Relaxed structures from a DFT study of the reaction N-SiHCl2* + NH3 → N-SiHCl(NH2)* + HCl (co-reactant's ligand exchange; following N-H* + SiHCl3 → N-SiHCl2* + HCl; the grafted Si is bonded to one NH of the surface) on β-Si3N4(0001) with 6.0 NH2 and 6.0 NH per nm²

They can include metastable forms and reference structures, such as a clean host or a free molecule. Learned potentials proposed many of the starting structures, and made any amorphous part.

A slab (ClH47N70Si46), relaxed in r2SCAN+rVV10 with the first 60 atoms held:
164
Lattice="13.1581 0 0 -6.5791 11.3953 0 0 0 25" pbc="T T F"
H 10.907 0.976 6
H 6.859 1.361 6
H 1.971 1.461 6
H 4.328 4.775 6
H 0.28 5.159 6
H 8.55 5.26 6
H -2.251 8.573 6
H 6.859 8.958 6
H 1.971 9.058 6
H 4.546 1.866 6.36
H -0.657 2.727 6.36
H 9.268 3.005 6.359
H -2.033 5.664 6.36
H 5.922 6.525 6.36
H 2.69 6.803 6.359
H 4.546 9.463 6.36
H -0.657 10.323 6.36
H -3.89 10.602 6.359
N 8.772 0 7.197
Si 10.487 0.212 7.197
Si 7.731 1.378 7.197
Si 1.52 2.207 7.197
N -0.203 2.392 7.197
N 4.609 2.426 7.197
N 8.752 2.779 7.197
N 2.193 3.798 7.197
Si 3.908 4.011 7.197
Si 1.152 5.177 7.197
Si 8.099 6.006 7.197
N -1.97 6.225 7.197
N 6.376 6.19 7.197
N 2.173 6.577 7.197
N -4.386 7.597 7.197
Si -2.672 7.809 7.197
Si 7.731 8.975 7.197
Si 1.52 9.804 7.197
N -0.203 9.989 7.197
N 4.609 10.023 7.197
N -4.406 10.375 7.197
N 4.386 0 8.649
N 10.985 1.02 8.649
N 1.97 1.372 8.649
N 6.782 1.406 8.649
Si 5.059 1.591 8.649
Si -1.152 2.42 8.649
Si 9.251 3.586 8.649
N -2.193 3.798 8.649
N 4.406 4.818 8.649
N 0.203 5.205 8.649
N 8.549 5.171 8.649
Si -1.52 5.39 8.649
Si 5.427 6.218 8.649
Si 2.672 7.384 8.649
N 4.386 7.597 8.649
N -2.173 8.617 8.649
N 1.97 8.969 8.649
N 6.782 9.003 8.649
Si 5.059 9.188 8.649
Si -1.152 10.017 8.649
Si -3.908 11.183 8.649
Si 10.492 0.201 10.103
Si 7.738 1.39 10.103
Si 1.505 2.208 10.103
N -0.22 2.392 10.096
N 4.618 2.414 10.095
N 8.76 2.792 10.095
N 2.192 3.799 10.131
Si 3.914 3.998 10.102
Si 1.158 5.189 10.103
Si 8.086 6.006 10.102
N -1.962 6.212 10.095
N 6.361 6.19 10.094
N 2.182 6.59 10.095
N -4.386 7.597 10.131
Si -2.665 7.797 10.102
Si 7.739 8.987 10.102
Si 1.504 9.803 10.102
N -0.22 9.988 10.094
N 4.616 10.01 10.095
N -4.399 10.39 10.095
N 2.192 11.393 10.133
N 4.383 0.004 11.645
N 10.988 1.002 11.557
N 1.951 1.378 11.557
N 6.797 1.419 11.557
Si 5.078 1.589 11.557
Si -1.163 2.408 11.559
Si 9.245 3.601 11.557
N -2.194 3.798 11.649
N 4.41 4.801 11.556
N 0.216 5.223 11.558
N 8.532 5.175 11.556
Si -1.506 5.385 11.557
Si 5.418 6.205 11.556
Si 2.672 7.399 11.554
N -2.169 8.601 11.556
N 1.945 8.968 11.561
N 6.797 9.016 11.557
Si 5.078 9.185 11.554
Si -1.169 10.01 11.552
Si -3.914 11.201 11.556
N 4.389 7.598 11.65
N -0.156 2.422 12.939
N 4.572 2.456 12.939
N 8.748 2.727 12.938
N 6.424 6.219 12.937
N -2.021 6.251 12.936
N 2.196 6.512 12.942
N -0.165 10.033 12.931
N 4.565 10.057 12.933
N -4.405 10.323 12.938
Si 10.475 0.234 13.024
Si 7.717 1.367 13.029
Si 1.539 2.209 13.022
Si 3.902 4.022 13.021
Si 1.144 5.156 13.021
Si 8.118 6.007 13.021
Si -2.683 7.825 13.019
Si 7.724 8.962 13.022
Si 1.524 9.82 13.013
N 8.771 0 13.188
N 2.196 3.798 13.181
N -4.387 7.598 13.187
H 4.18 1.824 13.635
H 9.499 2.69 13.627
H -0.499 3.091 13.628
H -2.433 5.618 13.622
H 2.99 6.395 13.577
H 6.078 6.888 13.623
H 4.236 9.418 13.649
H -3.654 10.289 13.626
H -0.506 10.716 13.608
H 1.858 7.906 14.239
N 10.908 1.135 14.428
N 6.733 1.281 14.437
N 2.099 1.38 14.431
N 4.329 4.94 14.418
N 0.146 5.103 14.429
N 8.677 5.177 14.429
N -2.225 8.721 14.427
N 1.959 8.908 14.419
N 6.723 8.898 14.432
H -0.518 5.857 14.541
H -1.235 8.896 14.536
H 1.779 0.433 14.572
H 11.885 1.341 14.581
H 6.096 2.034 14.642
H 8.362 4.228 14.572
H 5.303 5.149 14.582
H 6.102 9.676 14.603
H 10.447 0.843 15.278
H 7.195 0.912 15.259
H 2.04 1.921 15.282
H 3.843 4.706 15.271
H 0.664 4.957 15.286
H 8.629 5.715 15.282
H -2.63 8.367 15.284
H 7.213 8.635 15.276
Si 2.331 9.344 16.002
H 3.662 9.957 16.222
H 0.221 10.274 16.526
N 1.207 10.462 16.646
Cl 2.415 7.546 17.062
H 1.378 10.843 17.566

A slab (Cl2H48N70Si46), relaxed in r2SCAN+rVV10 with the first 60 atoms held:
166
Lattice="13.1581 0 0 -6.5791 11.3953 0 0 0 25" pbc="T T F"
H 10.907 0.976 6
H 6.859 1.361 6
H 1.971 1.461 6
H 4.328 4.775 6
H 0.28 5.159 6
H 8.55 5.26 6
H -2.251 8.573 6
H 6.859 8.958 6
H 1.971 9.058 6
H 4.546 1.866 6.36
H -0.657 2.727 6.36
H 9.268 3.005 6.359
H -2.033 5.664 6.36
H 5.922 6.525 6.36
H 2.69 6.803 6.359
H 4.546 9.463 6.36
H -0.657 10.323 6.36
H -3.89 10.602 6.359
N 8.772 0 7.197
Si 10.487 0.212 7.197
Si 7.731 1.378 7.197
Si 1.52 2.207 7.197
N -0.203 2.392 7.197
N 4.609 2.426 7.197
N 8.752 2.779 7.197
N 2.193 3.798 7.197
Si 3.908 4.011 7.197
Si 1.152 5.177 7.197
Si 8.099 6.006 7.197
N -1.97 6.225 7.197
N 6.376 6.19 7.197
N 2.173 6.577 7.197
N -4.386 7.597 7.197
Si -2.672 7.809 7.197
Si 7.731 8.975 7.197
Si 1.52 9.804 7.197
N -0.203 9.989 7.197
N 4.609 10.023 7.197
N -4.406 10.375 7.197
N 4.386 0 8.649
N 10.985 1.02 8.649
N 1.97 1.372 8.649
N 6.782 1.406 8.649
Si 5.059 1.591 8.649
Si -1.152 2.42 8.649
Si 9.251 3.586 8.649
N -2.193 3.798 8.649
N 4.406 4.818 8.649
N 0.203 5.205 8.649
N 8.549 5.171 8.649
Si -1.52 5.39 8.649
Si 5.427 6.218 8.649
Si 2.672 7.384 8.649
N 4.386 7.597 8.649
N -2.173 8.617 8.649
N 1.97 8.969 8.649
N 6.782 9.003 8.649
Si 5.059 9.188 8.649
Si -1.152 10.017 8.649
Si -3.908 11.183 8.649
Si 10.487 0.199 10.101
Si 7.738 1.388 10.101
Si 1.508 2.208 10.102
N -0.218 2.395 10.098
N 4.614 2.413 10.093
N 8.761 2.79 10.093
N 2.192 3.801 10.133
Si 3.914 3.998 10.1
Si 1.157 5.189 10.102
Si 8.087 6.007 10.102
N -1.961 6.21 10.097
N 6.361 6.188 10.094
N 2.18 6.591 10.091
N -4.385 7.597 10.129
Si -2.663 7.798 10.104
Si 7.739 8.987 10.102
Si 1.503 9.8 10.111
N -0.221 9.985 10.096
N 4.615 10.009 10.096
N -4.4 10.39 10.094
N 2.19 11.39 10.125
N 6.794 1.426 11.548
Si -1.173 2.401 11.549
Si 2.671 7.406 11.541
N 10.977 1.002 11.554
N 1.957 1.38 11.556
Si 5.078 1.581 11.55
Si 9.241 3.598 11.556
N 10.961 3.796 11.649
N 4.41 4.8 11.559
N 0.215 5.221 11.561
N 8.529 5.174 11.556
Si -1.508 5.382 11.558
Si 5.419 6.207 11.554
N 4.389 7.597 11.648
N -2.164 8.595 11.56
N 1.938 8.968 11.579
N 6.797 9.015 11.557
Si 5.079 9.186 11.557
Si -1.163 10.006 11.56
Si -3.913 11.199 11.555
N -2.196 11.394 11.641
N -0.157 2.395 12.923
N 4.554 2.442 12.931
N 8.747 2.726 12.938
N -2.025 6.242 12.946
N 6.417 6.218 12.943
N 2.213 6.488 12.917
N -0.166 10.035 12.943
N 4.564 10.053 12.936
N -4.408 10.326 12.938
Si 10.468 0.228 13.025
Si 7.71 1.366 13.025
Si 1.533 2.191 13.027
Si 3.895 4.007 13.008
Si 1.152 5.142 13.018
Si 8.115 6.007 13.019
Si -2.681 7.825 13.025
Si 7.725 8.962 13.023
Si 1.525 9.825 13.052
N 8.766 0.007 13.158
N 2.19 3.781 13.186
N 8.772 7.595 13.177
H 3.024 6.362 13.521
H 4.171 1.803 13.624
H 9.485 2.706 13.638
H -2.491 5.614 13.602
H 6.098 6.926 13.606
H -3.653 10.284 13.623
H -0.514 10.713 13.622
H -0.665 2.7 13.743
H 4.232 9.427 13.665
H 1.88 7.894 14.075
N 6.703 1.295 14.408
N 2.065 1.373 14.446
N 4.356 4.899 14.438
N 8.68 5.176 14.425
H -0.544 5.898 14.419
N -2.242 8.725 14.428
N 1.958 8.859 14.421
N 6.732 8.87 14.425
N 10.928 1.093 14.452
H 5.345 5.12 14.474
N 0.281 5.31 14.512
H 1.777 0.419 14.599
H 6.064 2.051 14.591
H 8.358 4.231 14.577
H -1.267 8.946 14.573
H 6.054 9.588 14.629
H 11.902 1.016 14.713
H 0.014 4.454 14.978
H 10.352 0.808 15.241
H 7.139 0.93 15.246
H 2.068 1.913 15.299
H 4.089 4.391 15.275
H 8.639 5.718 15.278
H -2.687 8.432 15.286
H 7.177 8.541 15.268
H 3.203 6.469 15.595
H 1.56 6.339 15.661
N 2.375 6.825 16.082
Si 2.206 8.857 16.109
Cl 2.017 11.025 16.523
Cl 4.207 8.839 16.817
H 2.455 6.526 17.049
H 1.145 8.602 17.108

A slab (Cl2H48N70Si46), relaxed in r2SCAN+rVV10 with the first 60 atoms held:
166
Lattice="13.1581 0 0 -6.5791 11.3953 0 0 0 25" pbc="T T F"
H 10.907 0.976 6
H 6.859 1.361 6
H 1.971 1.461 6
H 4.328 4.775 6
H 0.28 5.159 6
H 8.55 5.26 6
H -2.251 8.573 6
H 6.859 8.958 6
H 1.971 9.058 6
H 4.546 1.866 6.36
H -0.657 2.727 6.36
H 9.268 3.005 6.359
H -2.033 5.664 6.36
H 5.922 6.525 6.36
H 2.69 6.803 6.359
H 4.546 9.463 6.36
H -0.657 10.323 6.36
H -3.89 10.602 6.359
N 8.772 0 7.197
Si 10.487 0.212 7.197
Si 7.731 1.378 7.197
Si 1.52 2.207 7.197
N -0.203 2.392 7.197
N 4.609 2.426 7.197
N 8.752 2.779 7.197
N 2.193 3.798 7.197
Si 3.908 4.011 7.197
Si 1.152 5.177 7.197
Si 8.099 6.006 7.197
N -1.97 6.225 7.197
N 6.376 6.19 7.197
N 2.173 6.577 7.197
N -4.386 7.597 7.197
Si -2.672 7.809 7.197
Si 7.731 8.975 7.197
Si 1.52 9.804 7.197
N -0.203 9.989 7.197
N 4.609 10.023 7.197
N -4.406 10.375 7.197
N 4.386 0 8.649
N 10.985 1.02 8.649
N 1.97 1.372 8.649
N 6.782 1.406 8.649
Si 5.059 1.591 8.649
Si -1.152 2.42 8.649
Si 9.251 3.586 8.649
N -2.193 3.798 8.649
N 4.406 4.818 8.649
N 0.203 5.205 8.649
N 8.549 5.171 8.649
Si -1.52 5.39 8.649
Si 5.427 6.218 8.649
Si 2.672 7.384 8.649
N 4.386 7.597 8.649
N -2.173 8.617 8.649
N 1.97 8.969 8.649
N 6.782 9.003 8.649
Si 5.059 9.188 8.649
Si -1.152 10.017 8.649
Si -3.908 11.183 8.649
Si 10.491 0.199 10.096
Si 7.737 1.382 10.096
Si 1.505 2.21 10.102
N -0.221 2.393 10.096
N 4.616 2.413 10.093
N 8.756 2.79 10.1
N 2.192 3.8 10.126
Si 3.913 3.999 10.103
Si 1.159 5.189 10.101
Si 8.085 6.011 10.101
N -1.965 6.213 10.094
N 6.36 6.19 10.095
N 2.179 6.593 10.095
N -4.387 7.6 10.127
Si -2.667 7.8 10.104
Si 7.737 8.988 10.102
Si 1.511 9.801 10.107
N -0.217 9.987 10.102
N 4.619 10.01 10.097
N -4.401 10.39 10.095
N 2.195 11.392 10.117
N 10.98 1.008 11.547
N 6.79 1.393 11.54
N 0.211 5.214 11.549
N 4.379 0.001 11.648
N 1.951 1.379 11.554
Si 5.073 1.587 11.553
Si -1.163 2.408 11.559
Si 9.239 3.607 11.555
N 4.41 4.799 11.555
N 8.542 5.189 11.556
Si -1.506 5.383 11.552
Si 5.414 6.2 11.557
Si 2.668 7.398 11.557
N -2.18 8.604 11.562
N 1.968 8.98 11.567
N 6.796 9.016 11.558
Si 5.077 9.182 11.557
Si -1.168 10.009 11.557
Si -3.917 11.203 11.554
N 10.959 3.797 11.658
N 4.388 7.595 11.656
N -0.156 2.413 12.939
N 4.573 2.46 12.933
N 8.691 2.748 12.934
N 6.425 6.21 12.937
N -2.017 6.254 12.931
N 2.175 6.514 12.938
N -0.156 10.002 12.935
N 4.575 10.058 12.941
N -4.416 10.329 12.939
Si 10.469 0.225 13.003
Si 7.706 1.356 13.011
Si 1.541 2.21 13.021
Si 3.898 4.027 13.03
Si 1.133 5.151 13.019
Si 8.117 6.017 13.018
Si -2.68 7.821 13.025
Si 7.719 8.963 13.025
Si 1.536 9.814 13.036
N 8.766 0.007 13.13
N 2.194 3.799 13.168
N -4.385 7.605 13.181
H 4.184 1.838 13.639
H -0.481 3.09 13.631
H -2.358 5.617 13.646
H 2.945 6.427 13.603
H 6.076 6.875 13.625
H 4.213 9.427 13.651
H -3.692 10.359 13.651
H 9.167 3.059 13.769
H -0.695 10.075 13.788
H 1.881 7.945 14.238
N 2.103 1.388 14.433
N 4.327 4.907 14.431
N 0.114 5.059 14.411
N 6.729 8.883 14.436
N 10.995 0.921 14.507
H 12.004 1.027 14.533
N 6.843 1.425 14.516
N 8.64 5.187 14.456
H -0.503 5.85 14.532
N -2.206 8.665 14.466
N 1.994 8.939 14.452
H 1.743 0.464 14.621
H 6.279 2.265 14.6
H 5.266 5.21 14.622
H 6.077 9.629 14.627
H 6.209 0.651 14.681
H 10.614 1.833 14.731
H 8.065 4.416 14.768
H -1.273 8.513 14.831
H 3.72 4.947 15.236
H 8.797 5.815 15.234
H -2.86 8.566 15.231
H 2.1 1.958 15.269
H 0.666 4.973 15.258
H 7.189 8.57 15.279
H 8.101 0.274 15.669
H 3.142 11.385 15.689
N 2.247 11.099 16.124
Si 2.056 9.13 16.154
Cl 2.022 6.899 16.541
H 3.292 9.164 16.966
Cl 0.199 9.421 17.132
H 2.275 11.386 17.098

A slab (Cl2H48N70Si46), relaxed in r2SCAN+rVV10 with the first 60 atoms held:
166
Lattice="13.1581 0 0 -6.5791 11.3953 0 0 0 25" pbc="T T F"
H 10.907 0.976 6
H 6.859 1.361 6
H 1.971 1.461 6
H 4.328 4.775 6
H 0.28 5.159 6
H 8.55 5.26 6
H -2.251 8.573 6
H 6.859 8.958 6
H 1.971 9.058 6
H 4.546 1.866 6.36
H -0.657 2.727 6.36
H 9.268 3.005 6.359
H -2.033 5.664 6.36
H 5.922 6.525 6.36
H 2.69 6.803 6.359
H 4.546 9.463 6.36
H -0.657 10.323 6.36
H -3.89 10.602 6.359
N 8.772 0 7.197
Si 10.487 0.212 7.197
Si 7.731 1.378 7.197
Si 1.52 2.207 7.197
N -0.203 2.392 7.197
N 4.609 2.426 7.197
N 8.752 2.779 7.197
N 2.193 3.798 7.197
Si 3.908 4.011 7.197
Si 1.152 5.177 7.197
Si 8.099 6.006 7.197
N -1.97 6.225 7.197
N 6.376 6.19 7.197
N 2.173 6.577 7.197
N -4.386 7.597 7.197
Si -2.672 7.809 7.197
Si 7.731 8.975 7.197
Si 1.52 9.804 7.197
N -0.203 9.989 7.197
N 4.609 10.023 7.197
N -4.406 10.375 7.197
N 4.386 0 8.649
N 10.985 1.02 8.649
N 1.97 1.372 8.649
N 6.782 1.406 8.649
Si 5.059 1.591 8.649
Si -1.152 2.42 8.649
Si 9.251 3.586 8.649
N -2.193 3.798 8.649
N 4.406 4.818 8.649
N 0.203 5.205 8.649
N 8.549 5.171 8.649
Si -1.52 5.39 8.649
Si 5.427 6.218 8.649
Si 2.672 7.384 8.649
N 4.386 7.597 8.649
N -2.173 8.617 8.649
N 1.97 8.969 8.649
N 6.782 9.003 8.649
Si 5.059 9.188 8.649
Si -1.152 10.017 8.649
Si -3.908 11.183 8.649
Si 10.491 0.202 10.103
Si 7.737 1.391 10.105
Si 1.505 2.207 10.103
N -0.22 2.392 10.096
N 4.618 2.413 10.095
N 8.761 2.791 10.094
N 2.192 3.799 10.132
Si 3.914 3.998 10.101
Si 1.157 5.188 10.103
Si 8.087 6.007 10.102
N -1.961 6.212 10.095
N 6.361 6.19 10.093
N 2.182 6.59 10.095
N -4.385 7.597 10.127
Si -2.665 7.798 10.103
Si 7.74 8.987 10.102
Si 1.503 9.804 10.1
N -0.22 9.988 10.095
N 4.615 10.011 10.095
N -4.399 10.39 10.095
N 2.191 11.393 10.137
N 4.382 0 11.648
N 10.983 1.006 11.558
N 1.951 1.378 11.557
N 6.797 1.42 11.56
Si 5.076 1.584 11.557
Si -1.165 2.41 11.558
Si 9.246 3.602 11.556
N -2.193 3.801 11.649
N 4.41 4.803 11.554
N 0.216 5.226 11.56
N 8.531 5.174 11.556
Si -1.507 5.389 11.56
Si 5.42 6.206 11.554
Si 2.676 7.399 11.55
N -2.17 8.6 11.557
N 1.948 8.969 11.557
N 6.798 9.016 11.554
Si 5.083 9.187 11.553
Si -1.169 10.005 11.555
Si -3.917 11.199 11.558
N 4.391 7.599 11.65
N -0.157 2.425 12.937
N 4.56 2.45 12.937
N 8.753 2.725 12.937
N 6.423 6.217 12.937
N -2.02 6.255 12.94
N 2.2 6.511 12.942
N -0.16 10.026 12.933
N 4.563 10.064 12.926
N -4.416 10.328 12.941
Si 10.476 0.237 13.027
Si 7.716 1.371 13.033
Si 1.537 2.208 13.022
Si 3.897 4.019 13.013
Si 1.142 5.157 13.022
Si 8.12 6.007 13.021
Si -2.686 7.828 13.026
Si 7.719 8.961 13.026
Si 1.528 9.823 13.003
N 8.77 0.001 13.211
N 2.194 3.799 13.184
N 8.767 7.598 13.172
H 4.145 1.818 13.62
H 9.502 2.695 13.628
H -0.5 3.095 13.625
H -2.433 5.626 13.629
H 2.996 6.391 13.573
H 6.083 6.903 13.609
H -3.662 10.284 13.627
H -0.51 10.687 13.626
H 4.286 9.427 13.663
H 1.838 7.88 14.18
N 10.921 1.138 14.428
N 6.715 1.306 14.428
N 2.099 1.383 14.431
N 4.355 4.932 14.414
N 0.147 5.109 14.43
N 8.676 5.186 14.435
N -2.255 8.731 14.43
N 1.984 8.878 14.388
N 6.718 8.894 14.425
H 5.347 5.096 14.52
H -0.526 5.853 14.548
H 1.795 0.43 14.572
H 11.897 1.353 14.57
H 6.037 2.035 14.583
H 8.365 4.234 14.569
H -1.281 8.928 14.606
H 6.159 9.698 14.668
H 7.09 8.422 15.24
H 10.465 0.864 15.285
H 7.133 0.971 15.283
H 2.042 1.92 15.284
H 3.933 4.618 15.278
H 0.651 4.936 15.289
H 8.554 5.736 15.277
H -2.731 8.452 15.277
Si 2.25 9.276 15.986
H 5.59 6.748 16.148
H 3.358 10.22 16.213
N 6.427 6.659 16.717
H 6.577 5.665 16.848
Cl 0.614 10.117 16.931
Cl 2.712 7.548 17.012
H 6.181 7.029 17.629

A slab (Cl2H48N70Si46), relaxed in r2SCAN+rVV10 with the first 60 atoms held:
166
Lattice="13.1581 0 0 -6.5791 11.3953 0 0 0 25" pbc="T T F"
H 10.907 0.976 6
H 6.859 1.361 6
H 1.971 1.461 6
H 4.328 4.775 6
H 0.28 5.159 6
H 8.55 5.26 6
H -2.251 8.573 6
H 6.859 8.958 6
H 1.971 9.058 6
H 4.546 1.866 6.36
H -0.657 2.727 6.36
H 9.268 3.005 6.359
H -2.033 5.664 6.36
H 5.922 6.525 6.36
H 2.69 6.803 6.359
H 4.546 9.463 6.36
H -0.657 10.323 6.36
H -3.89 10.602 6.359
N 8.772 0 7.197
Si 10.487 0.212 7.197
Si 7.731 1.378 7.197
Si 1.52 2.207 7.197
N -0.203 2.392 7.197
N 4.609 2.426 7.197
N 8.752 2.779 7.197
N 2.193 3.798 7.197
Si 3.908 4.011 7.197
Si 1.152 5.177 7.197
Si 8.099 6.006 7.197
N -1.97 6.225 7.197
N 6.376 6.19 7.197
N 2.173 6.577 7.197
N -4.386 7.597 7.197
Si -2.672 7.809 7.197
Si 7.731 8.975 7.197
Si 1.52 9.804 7.197
N -0.203 9.989 7.197
N 4.609 10.023 7.197
N -4.406 10.375 7.197
N 4.386 0 8.649
N 10.985 1.02 8.649
N 1.97 1.372 8.649
N 6.782 1.406 8.649
Si 5.059 1.591 8.649
Si -1.152 2.42 8.649
Si 9.251 3.586 8.649
N -2.193 3.798 8.649
N 4.406 4.818 8.649
N 0.203 5.205 8.649
N 8.549 5.171 8.649
Si -1.52 5.39 8.649
Si 5.427 6.218 8.649
Si 2.672 7.384 8.649
N 4.386 7.597 8.649
N -2.173 8.617 8.649
N 1.97 8.969 8.649
N 6.782 9.003 8.649
Si 5.059 9.188 8.649
Si -1.152 10.017 8.649
Si -3.908 11.183 8.649
Si 10.493 0.201 10.103
Si 7.738 1.391 10.103
Si 1.505 2.208 10.102
N -0.221 2.392 10.096
N 4.618 2.414 10.095
N 8.76 2.792 10.095
N 2.192 3.799 10.125
Si 3.913 3.999 10.101
Si 1.158 5.188 10.102
Si 8.086 6.007 10.102
N -1.962 6.212 10.095
N 6.362 6.19 10.094
N 2.182 6.59 10.094
N -4.386 7.597 10.13
Si -2.665 7.797 10.102
Si 7.739 8.987 10.102
Si 1.504 9.804 10.1
N -0.22 9.989 10.095
N 4.616 10.01 10.097
N -4.399 10.39 10.095
N 2.192 11.393 10.136
N 4.381 0.005 11.646
N 10.987 1.002 11.56
N 1.95 1.379 11.555
N 6.796 1.42 11.559
Si 5.076 1.59 11.558
Si -1.163 2.409 11.56
Si 9.247 3.604 11.557
N 4.411 4.801 11.553
N 0.216 5.226 11.557
N 8.534 5.176 11.556
Si -1.504 5.388 11.558
Si 5.421 6.201 11.557
Si 2.675 7.397 11.55
N 4.391 7.596 11.65
N -2.17 8.601 11.556
N 1.947 8.969 11.559
N 6.798 9.015 11.557
Si 5.081 9.183 11.554
Si -1.172 10.009 11.552
Si -3.917 11.202 11.557
N -2.192 3.8 11.65
N -0.158 2.419 12.942
N 4.575 2.457 12.943
N 8.753 2.726 12.938
N 6.424 6.209 12.939
N -2.01 6.256 12.939
N 2.196 6.52 12.946
N -0.164 10.033 12.929
N 4.563 10.052 12.934
N -4.411 10.329 12.94
Si 10.478 0.23 13.026
Si 7.72 1.37 13.026
Si 1.539 2.213 13.02
Si 3.9 4.024 13.02
Si 1.142 5.158 13.02
Si 8.12 6.007 13.022
Si -2.679 7.827 13.024
Si 7.726 8.961 13.023
Si 1.523 9.827 13
N 8.772 0.002 13.194
N 2.195 3.801 13.154
N -4.385 7.598 13.183
H 4.159 1.827 13.628
H 9.503 2.695 13.628
H -0.495 3.091 13.631
H -2.404 5.624 13.635
H 3.004 6.372 13.559
H 6.073 6.869 13.631
H -3.662 10.298 13.631
H -0.514 10.695 13.621
H 4.253 9.414 13.658
H 1.879 7.888 14.161
N 10.916 1.122 14.435
N 6.728 1.293 14.437
N 2.11 1.403 14.433
N 4.293 4.938 14.425
N 0.174 5.093 14.445
N 8.682 5.179 14.43
N -2.24 8.728 14.43
N 1.965 8.891 14.398
N 6.728 8.889 14.432
H 1.786 0.463 14.609
H 11.892 1.335 14.581
H 6.061 2.035 14.587
H 8.358 4.235 14.582
H 5.255 5.138 14.648
H -0.473 5.853 14.597
H -1.258 8.902 14.589
H 6.103 9.658 14.622
H 3.719 4.755 15.24
H 10.464 0.828 15.29
H 7.22 1.055 15.287
H 2.085 1.971 15.269
H 0.741 4.924 15.27
H 8.651 5.723 15.28
H -2.689 8.417 15.281
H 7.209 8.6 15.273
Si 2.113 9.281 16.009
H 2.106 10.73 16.266
Cl 3.87 8.532 16.81
N 2.338 5.113 17.114
H 2.762 6.035 17.069
Cl 0.614 8.439 17.159
H 1.451 5.248 17.588
H 2.913 4.568 17.747

A slab (ClH47N70Si46), relaxed in r2SCAN+rVV10 with the first 60 atoms held:
164
Lattice="13.1581 0 0 -6.5791 11.3953 0 0 0 25" pbc="T T F"
H 10.907 0.976 6
H 6.859 1.361 6
H 1.971 1.461 6
H 4.328 4.775 6
H 0.28 5.159 6
H 8.55 5.26 6
H -2.251 8.573 6
H 6.859 8.958 6
H 1.971 9.058 6
H 4.546 1.866 6.36
H -0.657 2.727 6.36
H 9.268 3.005 6.359
H -2.033 5.664 6.36
H 5.922 6.525 6.36
H 2.69 6.803 6.359
H 4.546 9.463 6.36
H -0.657 10.323 6.36
H -3.89 10.602 6.359
N 8.772 0 7.197
Si 10.487 0.212 7.197
Si 7.731 1.378 7.197
Si 1.52 2.207 7.197
N -0.203 2.392 7.197
N 4.609 2.426 7.197
N 8.752 2.779 7.197
N 2.193 3.798 7.197
Si 3.908 4.011 7.197
Si 1.152 5.177 7.197
Si 8.099 6.006 7.197
N -1.97 6.225 7.197
N 6.376 6.19 7.197
N 2.173 6.577 7.197
N -4.386 7.597 7.197
Si -2.672 7.809 7.197
Si 7.731 8.975 7.197
Si 1.52 9.804 7.197
N -0.203 9.989 7.197
N 4.609 10.023 7.197
N -4.406 10.375 7.197
N 4.386 0 8.649
N 10.985 1.02 8.649
N 1.97 1.372 8.649
N 6.782 1.406 8.649
Si 5.059 1.591 8.649
Si -1.152 2.42 8.649
Si 9.251 3.586 8.649
N -2.193 3.798 8.649
N 4.406 4.818 8.649
N 0.203 5.205 8.649
N 8.549 5.171 8.649
Si -1.52 5.39 8.649
Si 5.427 6.218 8.649
Si 2.672 7.384 8.649
N 4.386 7.597 8.649
N -2.173 8.617 8.649
N 1.97 8.969 8.649
N 6.782 9.003 8.649
Si 5.059 9.188 8.649
Si -1.152 10.017 8.649
Si -3.908 11.183 8.649
Si 10.492 0.201 10.104
Si 7.738 1.39 10.103
Si 1.505 2.208 10.102
N -0.22 2.392 10.096
N 4.617 2.414 10.094
N 8.761 2.791 10.095
N 2.192 3.799 10.13
Si 3.914 3.999 10.102
Si 1.158 5.189 10.102
Si 8.086 6.006 10.102
N -1.961 6.212 10.095
N 6.361 6.189 10.094
N 2.182 6.59 10.095
N -4.385 7.597 10.13
Si -2.665 7.797 10.102
Si 7.739 8.987 10.102
Si 1.504 9.803 10.103
N -0.22 9.989 10.094
N 4.616 10.009 10.096
N -4.4 10.39 10.094
N 2.192 11.393 10.133
N 4.382 0.004 11.643
N 10.987 1.002 11.559
N 1.95 1.379 11.557
N 6.796 1.422 11.556
Si 5.076 1.588 11.555
Si -1.164 2.407 11.558
Si 9.247 3.601 11.557
N -2.192 3.799 11.649
N 4.412 4.8 11.556
N 0.217 5.225 11.559
N 8.532 5.175 11.556
Si -1.505 5.386 11.557
Si 5.42 6.204 11.556
Si 2.673 7.398 11.553
N 4.39 7.596 11.649
N -2.167 8.6 11.556
N 1.944 8.967 11.563
N 6.797 9.015 11.557
Si 5.079 9.184 11.556
Si -1.169 10.01 11.551
Si -3.915 11.201 11.555
N -0.157 2.422 12.938
N 4.566 2.451 12.939
N 8.754 2.726 12.939
N 6.424 6.218 12.938
N -2.02 6.251 12.938
N 2.201 6.511 12.943
N -0.165 10.039 12.93
N 4.561 10.052 12.934
N -4.407 10.325 12.937
Si 10.476 0.23 13.027
Si 7.72 1.368 13.024
Si 1.536 2.208 13.022
Si 3.901 4.02 13.019
Si 1.146 5.157 13.02
Si 8.119 6.008 13.02
Si -2.681 7.826 13.02
Si 7.725 8.962 13.023
Si 1.524 9.821 13.014
N 8.77 0.001 13.187
N 2.196 3.798 13.183
N -4.385 7.598 13.184
H 4.158 1.818 13.626
H 9.506 2.683 13.626
H -0.503 3.087 13.63
H -2.444 5.618 13.617
H 3 6.385 13.571
H 6.085 6.9 13.616
H -3.656 10.291 13.625
H -0.503 10.722 13.607
H 4.253 9.421 13.667
H 1.889 7.906 14.233
N 10.913 1.126 14.435
N 6.722 1.295 14.429
N 2.097 1.379 14.43
N 4.333 4.937 14.417
N 0.146 5.107 14.427
N 8.681 5.177 14.427
N -2.233 8.728 14.423
N 1.952 8.911 14.424
N 6.73 8.885 14.428
H -0.537 5.845 14.526
H -1.258 8.958 14.548
H 1.773 0.433 14.574
H 11.895 1.319 14.568
H 6.067 2.045 14.588
H 8.37 4.226 14.567
H 5.307 5.154 14.565
H 6.083 9.633 14.625
H 10.497 0.775 15.288
H 7.202 1.023 15.276
H 2.04 1.92 15.282
H 3.873 4.666 15.275
H 0.652 4.955 15.289
H 8.627 5.713 15.281
H -2.671 8.438 15.286
H 7.192 8.575 15.271
Si 2.117 9.342 16.04
H 1.644 10.729 16.253
Cl 4.086 9.448 16.731
H 0.501 7.769 16.766
N 1.413 8.126 17.005
H 1.592 8.068 17.994
